Relaxed structures: amorphous Si95Al5 oxynitride with 65% N

A learned potential made each cell by melting and quenching, and DFT then relaxed it at 0 K.

A cell of the glass, with its volume free (Al2N40O21Si39), relaxed in r2SCAN+rVV10:
102
Lattice="10.6352 0 0 0 10.6352 0 0 0 10.6352" pbc="T T T"
N 9.941 1.716 0.099
O 9.461 8.167 0.129
Si 4.127 6.115 0.216
O 1.343 8.778 0.198
N 0.673 6.062 0.428
Si 9.623 6.555 0.437
Si 0.914 2.209 0.542
O 1.784 0.832 0.633
Si 2.25 9.96 0.732
Si 6.768 3.088 0.844
Si 1.592 4.614 0.819
Si 7.196 0.015 1.16
Si 4.455 9.043 1.222
N 3.166 5.067 1.29
N 4.682 7.382 1.289
N 7.408 1.626 1.368
Si 8.959 2.248 1.449
N 8.287 3.897 1.387
O 5.29 3.219 1.46
N 5.813 9.85 1.704
N 0.965 3.338 1.851
O 9.103 6.387 1.946
N 3.024 9.445 2.117
Si 4.245 4.153 2.264
Si 8.795 4.971 2.64
N 8.116 10.104 2.636
N 9.77 1.723 2.867
Si 5.072 6.997 2.949
N 5.272 5.309 3.015
Si 6.614 9.453 3.172
O 3.639 3.091 3.34
Si 0.302 2.878 3.351
N 6.532 7.787 3.457
Si 2.629 8.757 3.649
Si 9.149 0.373 3.734
N 9.984 4.265 3.755
O 3.845 7.671 3.869
O 1.188 7.981 3.879
N 7.292 3.143 3.956
Si 6.382 4.539 4.081
N 7.862 5.537 4.145
N 10.621 10.252 4.202
O 5.915 10.362 4.337
N 1.412 2.119 4.494
O 9.077 7.931 4.526
O 2.593 10.069 4.64
Si 8.596 3.887 4.717
Si 7.618 7.183 4.677
Si 10.544 8.627 4.738
Si 2.934 2.917 4.799
Si 1.306 0.423 4.959
O 2.781 4.53 5.18
N 8.381 0.637 5.265
Si 6.706 0.325 5.601
N 5.596 4.558 5.563
N 3.901 2.147 5.991
N 6.801 7.19 6.149
N 9.114 3.286 6.218
N 6.536 1.888 6.334
Si 5.374 3.079 6.252
O 1.515 6.531 6.389
N 0.113 8.551 6.445
O 1.176 0.351 6.587
Si 8.257 1.824 6.557
Si 2.481 5.277 6.561
Al 5.735 5.887 6.721
O 6.633 9.972 6.835
O 3.862 6.222 7.163
Si 0.181 7 7.197
Si 10.298 3.971 7.282
N 1.468 4.224 7.428
N 9.697 5.644 7.372
Al 6.768 8.431 7.503
Si 0.98 9.654 7.539
Si 4.017 1.951 7.766
N 4.82 3.487 7.885
N 2.713 9.159 8.002
O 6.921 5.246 8.07
N 8.229 1.31 8.213
Si 3.6 7.579 8.25
N 10.56 2.538 8.26
O 2.563 1.759 8.417
Si 8.359 6.164 8.408
N 8.307 7.896 8.381
N 5.101 8.373 8.441
N 5.001 0.734 8.537
Si 1.528 3.001 8.594
Si 4.227 9.834 8.708
N 0.425 7.631 8.764
N 10.381 10.198 8.771
Si 9.743 1.223 9.033
Si 6.709 1.191 9.073
Si 5.841 4.186 9.092
Si 9.648 8.64 9.186
N 2.993 6.834 9.687
N 6.6 2.818 9.777
O 8.78 5.737 9.933
N 5.34 5.309 10.135
Si 1.416 7.298 10.117
O 7.111 10.566 10.124
N 1.655 3.421 10.197
O 3.77 9.789 10.456

A cell of the glass, with its volume free (Al2N40O21Si39), relaxed in r2SCAN+rVV10:
102
Lattice="10.7083 0 0 0 10.7083 0 0 0 10.7083" pbc="T T T"
O 1.447 1.525 0.002
O 7.07 3.538 0.128
Si 5.863 4.696 0.1
N 2.138 3.927 0.162
Si 4.993 10.46 0.157
Si 0.704 4.814 0.287
O 10.46 10.549 0.32
N 4.508 3.71 0.36
N 3.349 7.663 0.49
N 0.716 6.441 0.658
Si 6.7 7.582 0.663
Si 1.62 7.81 0.708
N 5.953 9.165 0.657
N 5.746 6.192 1.024
Si 0.655 0.991 1.263
N 8.078 10.658 1.427
O 4.263 0.431 1.473
Si 3.223 3.911 1.534
Si 4.186 6.745 1.709
N 0.161 4.537 1.891
N 10.142 1.873 2.042
Si 6.892 9.567 2.039
N 7.537 8.001 2.154
N 0.926 8.227 2.211
N 3.275 5.414 2.316
Si 0.258 6.344 2.348
N 1.716 0.192 2.354
Si 8.989 0.753 2.679
Si 3.266 0.889 2.662
N 3.081 2.619 2.775
O 9.417 6.462 2.804
Si 10.25 3.395 2.942
Si 0.852 9.615 3.133
N 4.06 7.506 3.277
O 5.961 9.899 3.27
Si 8.259 7.304 3.53
N 9.964 10.343 3.499
O 7.795 1.349 3.552
N 8.8 3.707 3.659
Si 3.055 6.177 3.983
N 1.112 6.276 4.119
Al 4.698 9.03 4.084
O 3.776 0.233 4.18
Si 2.499 3.234 4.314
N 0.764 3.477 4.293
N 7.332 6.249 4.567
O 3.169 4.677 4.744
Si 8.162 4.72 4.697
N 9.062 8.146 4.825
N 0.999 9.196 4.814
O 5.605 1.959 4.908
Si 7.091 1.305 4.982
Si 10.004 9.554 4.992
Si 0.511 4.921 5.151
Si 1.326 7.623 5.351
Si 4.247 1.281 5.546
O 9.655 5.501 5.496
N 7.059 10.403 5.508
N 2.862 7.082 5.635
N 2.964 2.337 5.71
N 4.958 8.749 5.889
N 7.288 4.38 6.142
Si 9.372 7.09 6.133
Si 6.851 6.056 6.285
N 8.084 1.726 6.378
O 9.663 10.189 6.466
O 0.204 7.43 6.587
Si 4.151 7.485 6.631
Si 5.91 9.881 6.642
Si 8.161 0.028 6.784
O 0.971 4.691 6.752
N 5.262 6.166 6.777
N 4.781 0.486 7.018
Si 7.851 3.193 7.191
Al 2.511 3.327 7.219
N 8.113 7.063 7.285
O 9.223 3.807 7.757
N 7.164 9.693 7.882
N 0.994 2.679 8.111
Si 0.044 4.01 8.099
N 3.495 4.453 8.326
Si 4.579 5.748 8.302
O 6.824 2.859 8.395
N 3.831 7.388 8.365
O 0.88 0.09 8.604
Si 7.974 8.315 8.591
Si 4.451 0.726 8.696
N 3.244 1.925 8.902
Si 1.571 1.488 9.082
O 5.795 5.335 9.297
N 9.256 9.304 9.417
O 0.002 4.788 9.504
Si 0.25 9.641 9.548
Si 3.255 8.413 9.619
N 3.98 9.981 9.551
Si 3.382 3.53 9.751
N 5.696 1.038 9.915
O 8.389 1.298 9.877
Si 6.972 2.191 9.864
O 7.393 7.495 9.887
N 1.508 8.634 9.895
Si 8.79 10.59 10.585

A cell of the glass, with its volume free (Al2N40O21Si39), relaxed in r2SCAN+rVV10:
102
Lattice="10.5056 0 0 0 10.5056 0 0 0 10.5056" pbc="T T T"
N 1.392 5.778 0.098
N 0.904 0.174 0.347
Si 8.086 5.58 0.411
O 9.557 2.301 0.5
Si 7.441 9.699 0.65
Si 2.698 2.402 0.676
N 6.682 6.614 0.737
O 7.59 0.763 0.862
Si 2.676 6.659 0.899
N 5.716 9.293 0.887
N 2.077 8.253 0.988
O 3.691 3.668 1.22
Si 8.639 1.682 1.705
N 8.836 4.838 1.679
Si 6.341 7.925 1.758
N 7.935 8.657 1.935
Si 0.812 0.489 2.097
N 1.773 1.965 2.092
Si 1.457 8.064 2.526
N 9.697 0.685 2.621
N 10.415 7.364 2.571
Si 9.883 5.692 2.695
N 2.537 6.667 2.714
N 7.636 2.543 2.767
Si 4.377 3.762 2.793
O 4.965 2.237 3.025
Al 7.565 4.374 3.079
N 1.504 9.742 3.11
N 0.623 4.693 3.245
N 5.661 4.892 3.155
Si 8.917 7.972 3.172
Si 1.483 3.172 3.276
O 4.219 10.052 3.259
N 5.734 7.799 3.357
N 8.458 6.341 3.639
Si 6.401 1.832 3.654
N 2.956 3.979 3.716
Si 2.079 5.462 3.872
N 6.84 0.108 3.994
Si 5.523 9.387 3.977
Si 2.839 10.032 4.122
Al 8.857 0.168 4.168
Si 5.547 6.278 4.198
O 0.72 2.268 4.379
N 9.125 8.906 4.592
O 4.105 6.378 4.913
N 8.05 4.173 4.953
O 2.847 0.809 5.129
O 2.92 8.716 5.069
Si 8.142 5.826 5.254
N 6.36 2.082 5.418
O 6.603 6.371 5.475
N 1.739 5.745 5.583
O 5.277 9.668 5.616
Si 6.355 0.401 5.778
N 9.128 1.466 5.808
Si 0.115 2.421 5.839
Si 7.756 2.921 6.021
Si 9.719 8.194 6.038
N 9.392 6.475 6.243
O 0.81 8.049 6.215
O 10.394 3.927 6.271
Si 3.29 5.999 6.252
Si 2.292 8.503 6.55
O 3.994 4.583 6.648
Si 0.298 5.465 6.587
Si 2.487 0.905 6.713
O 1.171 1.809 6.894
N 7.193 0.073 7.184
N 9.359 9.305 7.239
Si 8.904 0.471 7.262
O 2.164 9.936 7.274
N 3.211 7.311 7.423
O 3.655 1.517 7.605
N 8.007 3.151 7.663
Si 4.434 4.363 8.159
N 0.627 5.459 8.285
O 5.616 8.266 8.449
O 5.403 5.645 8.513
Si 6.596 9.604 8.512
N 5.348 3.032 8.642
N 9.814 0.667 8.761
Si 6.954 3.515 8.812
Si 4.581 1.558 8.947
Si 4.074 7.793 8.891
Si 9.58 9.374 8.923
O 3.108 4.398 9.02
N 5.583 0.244 9.213
Si 1.554 4.479 9.43
N 0.375 8.342 9.41
Si 0.217 6.594 9.575
N 3.316 9.213 9.556
N 7.955 9.24 9.568
Si 0.138 1.558 10.013
N 1.4 2.816 9.956
O 9.154 6.356 9.955
N 6.963 4.518 10.138
Si 5.65 5.82 10.17
Si 1.674 9.232 10.223
N 4.114 6.661 10.365
Si 4.523 10.142 10.439
N 3.776 1.258 10.489

A cell of the glass, with its volume free (Al2N40O21Si39), relaxed in r2SCAN+rVV10:
102
Lattice="10.6189 0 0 0 10.6189 0 0 0 10.6189" pbc="T T T"
Si 4.403 10.11 0.052
Si 10.486 5.029 0.277
N 7.302 7.755 0.335
Si 8.67 2.892 0.626
O 2.584 7.059 0.639
Si 7.235 0.557 0.656
N 7.066 3.67 0.794
O 4.476 2.968 1.143
O 1.213 4.466 1.069
N 8.54 10.216 1.078
Si 8.243 8.505 1.442
O 0.67 0.303 1.516
Al 2.191 1.144 1.524
N 10 8.047 1.497
N 3.537 10.434 1.452
O 9.698 5.219 1.747
Si 5.917 2.918 1.911
Si 9.792 0.394 1.964
N 9.241 2.082 2.009
N 6.668 1.356 2.122
Si 2.909 6.627 2.178
O 3.661 5.196 2.391
Si 0.541 4.968 2.51
Si 0.395 7.878 2.848
Si 3.213 9.388 2.767
N 1.318 6.428 2.885
N 3.915 7.796 2.978
O 7.69 8.461 3.011
O 2.13 1.913 3.067
N 1.556 9.064 3.148
Si 8.096 1.467 3.206
N 5.487 3.448 3.497
N 9.089 0.085 3.608
O 0.509 3.909 3.694
Si 4.205 4.57 3.789
O 9.985 8.019 4.099
Si 8.694 9.057 4.143
Si 1.671 2.889 4.22
N 3.405 10.055 4.352
O 7.704 2.356 4.494
O 2.992 3.816 4.603
Si 4.219 7.523 4.708
Si 6.111 2.53 4.846
N 4.695 5.862 4.83
Si 1.932 9.195 4.839
O 5.593 0.972 4.949
Si 4.773 10.233 5.319
N 5.477 8.604 5.447
N 2.624 7.736 5.574
N 0.641 9.826 5.715
N 1.139 2.396 5.781
N 8.349 8.806 5.836
N 5.821 3.532 6.192
Si 5.524 5.298 6.2
N 6.884 6.274 6.5
Si 6.847 8.118 6.514
Si 9.976 9.016 6.549
Al 0.557 0.804 6.557
O 4.078 10.517 6.753
Si 1.923 3.428 6.901
Si 1.842 6.951 6.904
N 2.001 5.134 7.117
N 0.198 7.554 7.167
N 3.372 2.559 7.426
N 9.57 4.975 7.524
Si 4.873 3.386 7.643
N 9.749 10.522 7.614
N 6.799 0.816 7.728
O 9.113 2.374 7.68
N 4.668 5.096 7.675
Si 7.863 5.494 7.706
Si 3.329 0.848 7.785
N 1.693 0.597 8.086
Si 8.352 1.038 8.211
N 6.581 8.731 8.185
Si 10.005 6.499 8.269
O 0.881 3.107 8.369
Si 9.847 3.596 8.417
Si 3.202 5.474 8.392
N 2.717 7.091 8.44
N 8.372 6.856 8.494
O 7.26 4.247 8.607
Si 6.021 10.306 8.649
O 4.264 0.272 9.051
Si 0.005 10.029 9.13
Si 1.294 1.715 9.334
N 5.155 2.901 9.285
Si 7.755 8.121 9.419
N 9.396 8.887 9.527
O 10.553 0.961 9.817
Si 6.73 3.22 9.771
O 3.139 4.577 9.758
N 0.069 6.367 9.871
Si 2.611 7.976 9.885
N 1.208 8.968 9.91
N 7.88 1.767 10.009
N 9.688 3.735 10.13
O 4.058 8.668 10.07
Si 3.754 3.154 10.32
N 6.049 10.378 10.42
N 2.446 2.048 10.482
Si 10.496 7.994 10.506

A cell of the glass, with its volume free (Al2N38O20Si37), relaxed in r2SCAN+rVV10:
97
Lattice="10.3421 0 0 0 10.3421 0 0 0 10.3421" pbc="T T T"
N 9.711 3.777 0.085
O 9.638 8.634 0.062
N 7.701 0.062 0.319
O 3.639 0.71 0.44
O 1.476 2.189 0.419
Si 4.535 4.868 0.452
Si 9.587 5.457 0.665
N 2.788 5.227 1.019
Si 8.24 8.793 0.995
Si 0.199 2.793 1.149
O 7.183 2.755 1.086
Si 4.355 1.99 1.192
N 6.838 7.78 1.154
O 8.117 5.308 1.311
Si 7.919 1.345 1.476
Si 2.615 7.852 1.495
N 9.607 1.576 1.757
N 5.567 5.019 1.798
O 4.13 7.728 1.833
Si 7.059 4.205 1.903
O 10.327 6.375 1.881
N 3.228 2.753 2.267
O 0.762 3.82 2.285
Si 2.35 4.209 2.365
N 5.308 1.37 2.503
Al 5.544 6.879 2.505
N 1.536 8.466 2.616
N 8.912 8.662 2.624
O 7.855 0.684 3.004
Si 10.332 7.677 2.96
Si 9.524 0.963 3.352
O 7.562 3.761 3.383
O 6.219 8.955 3.356
Si 3.858 1.772 3.474
Si 5.381 0 3.613
N 3.574 0.07 3.634
N 0.768 0.403 3.928
O 2.61 4.756 3.875
Si 7.771 8.521 3.941
Si 2.108 9.575 3.882
O 5.01 6.461 4.167
N 7.491 6.925 4.596
N 9.368 1.983 4.722
N 10.138 7.508 4.681
Si 8.312 3.353 4.763
N 4.123 2.658 4.899
N 5.829 0.64 5.186
Si 2.883 3.784 5.171
N 9.341 4.651 5.21
Si 0.578 1.479 5.343
Si 8.991 6.372 5.296
N 2.312 8.616 5.263
O 7.944 9.415 5.293
Si 5.915 6.925 5.409
N 1.392 3.027 5.587
Si 5.533 2.2 5.767
N 7.037 3.063 5.889
N 5.334 8.511 5.911
Al 0.642 8.731 6.084
Si 6.558 9.758 6.187
Si 0.271 4.166 6.288
Si 3.636 8.598 6.311
O 3.435 4.626 6.433
N 0.806 0.343 6.572
N 0.983 5.642 6.81
N 6.032 6.192 7
N 8.842 6.532 7.009
Si 2.594 5.733 7.254
N 3.449 7.174 7.311
O 3.416 9.91 7.279
N 5.366 2.488 7.534
Si 7.029 3.007 7.61
Si 2.051 0.36 7.695
O 10.118 3.42 7.668
N 7.018 10.034 7.734
Si 7.502 5.973 7.844
Si 10.292 6.555 7.894
N 0.521 8.132 7.876
Si 4.897 6.9 8.148
N 7.687 4.373 8.371
N 2.738 1.802 8.451
N 8.076 2.018 8.649
Si 4.181 2.565 8.667
O 2.612 5.201 8.815
Si 9.045 3.428 8.905
Si 7.634 0.442 8.982
O 5.446 8.232 8.952
O 7.622 6.84 9.22
N 1.419 10.184 9.278
Si 0.699 8.654 9.495
N 0.113 6.018 9.579
N 5.075 5.992 9.65
Si 2.266 1.082 9.977
Si 1.846 5.956 10.047
Si 6.261 7.272 10.03
N 4.55 3.156 10.225
N 1.98 7.666 10.303
